Relaxed crystal structures

BaSn3O4 (P-3m1), relaxed in r2SCAN:
{"group": "P-3m1", "cell": {"a": 6.642, "c": 9.808}, "sites": [["Ba", "2d", "1/3", "2/3", 0.0402], ["Sn", "6i", 0.1687, 0.8313, 0.7001], ["O", "2c", 0, 0, 0.1928], ["O", "6i", 0.4804, 0.5196, 0.8142]]}
